Relaxed structures: In3Se4

Hydrostatic pressure was applied to In3Se4. The atoms and the lattice relaxed at each pressure.

In3Se4 (R-3m), relaxed in BEEF-vdW (VASP):
{"group": "R-3m", "cell": {"a": 4.091, "c": 40.313}, "sites": [["In", "3a", 0, 0, 0], ["In", "6c", 0, 0, 0.4239], ["Se", "6c", 0, 0, 0.1234], ["Se", "6c", 0, 0, 0.2918]]}

In3Se4 (R-3m), at 1 GPa, relaxed in r2SCAN+D3(BJ) (our DFT code):
{"group": "R-3m", "cell": {"a": 3.977, "c": 37.691}, "sites": [["In", "3a", 0, 0, 0], ["In", "6c", 0, 0, 0.4271], ["Se", "6c", 0, 0, 0.1283], ["Se", "6c", 0, 0, 0.2901]]}

In3Se4 (R-3m), at 1 GPa, relaxed in rVV10 (our DFT code):
{"group": "R-3m", "cell": {"a": 4.073, "c": 37.779}, "sites": [["In", "3a", 0, 0, 0], ["In", "6c", 0, 0, 0.429], ["Se", "6c", 0, 0, 0.131], ["Se", "6c", 0, 0, 0.2891]]}

In3Se4 (R-3m), at 1 GPa, relaxed in BEEF-vdW (VASP):
{"group": "R-3m", "cell": {"a": 4.069, "c": 38.7}, "sites": [["In", "3a", 0, 0, 0], ["In", "6c", 0, 0, 0.427], ["Se", "6c", 0, 0, 0.1279], ["Se", "6c", 0, 0, 0.2902]]}

In3Se4 (R-3m), at 1 GPa, relaxed in HSE06+D3(BJ) (our DFT code):
{"group": "R-3m", "cell": {"a": 3.925, "c": 37.097}, "sites": [["In", "3a", 0, 0, 0], ["In", "6c", 0, 0, 0.4283], ["Se", "6c", 0, 0, 0.1301], ["Se", "6c", 0, 0, 0.2896]]}

In3Se4 (R-3m), at 2 GPa, relaxed in r2SCAN+D3(BJ) (our DFT code):
{"group": "R-3m", "cell": {"a": 3.96, "c": 37.251}, "sites": [["In", "3a", 0, 0, 0], ["In", "6c", 0, 0, 0.4277], ["Se", "6c", 0, 0, 0.1294], ["Se", "6c", 0, 0, 0.2897]]}

In3Se4 (R-3m), at 2 GPa, relaxed in rVV10 (our DFT code):
{"group": "R-3m", "cell": {"a": 4.053, "c": 37.382}, "sites": [["In", "3a", 0, 0, 0], ["In", "6c", 0, 0, 0.4294], ["Se", "6c", 0, 0, 0.1318], ["Se", "6c", 0, 0, 0.2888]]}

In3Se4 (R-3m), at 2 GPa, relaxed in BEEF-vdW (VASP):
{"group": "R-3m", "cell": {"a": 4.048, "c": 38.012}, "sites": [["In", "3a", 0, 0, 0], ["In", "6c", 0, 0, 0.4281], ["Se", "6c", 0, 0, 0.1296], ["Se", "6c", 0, 0, 0.2896]]}

In3Se4 (R-3m), at 2 GPa, relaxed in HSE06+D3(BJ) (our DFT code):
{"group": "R-3m", "cell": {"a": 3.91, "c": 36.749}, "sites": [["In", "3a", 0, 0, 0], ["In", "6c", 0, 0, 0.4287], ["Se", "6c", 0, 0, 0.1309], ["Se", "6c", 0, 0, 0.2893]]}

In3Se4 (R-3m), at 3 GPa, relaxed in r2SCAN+D3(BJ) (our DFT code):
{"group": "R-3m", "cell": {"a": 3.945, "c": 36.901}, "sites": [["In", "3a", 0, 0, 0], ["In", "6c", 0, 0, 0.4282], ["Se", "6c", 0, 0, 0.1302], ["Se", "6c", 0, 0, 0.2894]]}

In3Se4 (R-3m), at 3 GPa, relaxed in rVV10 (our DFT code):
{"group": "R-3m", "cell": {"a": 4.035, "c": 37.049}, "sites": [["In", "3a", 0, 0, 0], ["In", "6c", 0, 0, 0.4296], ["Se", "6c", 0, 0, 0.1324], ["Se", "6c", 0, 0, 0.2886]]}

In3Se4 (R-3m), at 3 GPa, relaxed in BEEF-vdW (VASP):
{"group": "R-3m", "cell": {"a": 4.028, "c": 37.555}, "sites": [["In", "3a", 0, 0, 0], ["In", "6c", 0, 0, 0.4286], ["Se", "6c", 0, 0, 0.1306], ["Se", "6c", 0, 0, 0.2892]]}

In3Se4 (R-3m), at 3 GPa, relaxed in HSE06+D3(BJ) (our DFT code):
{"group": "R-3m", "cell": {"a": 3.895, "c": 36.457}, "sites": [["In", "3a", 0, 0, 0], ["In", "6c", 0, 0, 0.429], ["Se", "6c", 0, 0, 0.1316], ["Se", "6c", 0, 0, 0.289]]}

In3Se4 (R-3m), at 4 GPa, relaxed in r2SCAN+D3(BJ) (our DFT code):
{"group": "R-3m", "cell": {"a": 3.931, "c": 36.594}, "sites": [["In", "3a", 0, 0, 0], ["In", "6c", 0, 0, 0.4285], ["Se", "6c", 0, 0, 0.1309], ["Se", "6c", 0, 0, 0.2892]]}

In3Se4 (R-3m), at 4 GPa, relaxed in rVV10 (our DFT code):
{"group": "R-3m", "cell": {"a": 4.017, "c": 36.764}, "sites": [["In", "3a", 0, 0, 0], ["In", "6c", 0, 0, 0.4298], ["Se", "6c", 0, 0, 0.133], ["Se", "6c", 0, 0, 0.2883]]}

In3Se4 (R-3m), at 4 GPa, relaxed in BEEF-vdW (VASP):
{"group": "R-3m", "cell": {"a": 4.01, "c": 37.189}, "sites": [["In", "3a", 0, 0, 0], ["In", "6c", 0, 0, 0.429], ["Se", "6c", 0, 0, 0.1314], ["Se", "6c", 0, 0, 0.2889]]}

In3Se4 (R-3m), at 4 GPa, relaxed in HSE06+D3(BJ) (our DFT code):
{"group": "R-3m", "cell": {"a": 3.881, "c": 36.202}, "sites": [["In", "3a", 0, 0, 0], ["In", "6c", 0, 0, 0.4293], ["Se", "6c", 0, 0, 0.1321], ["Se", "6c", 0, 0, 0.2888]]}
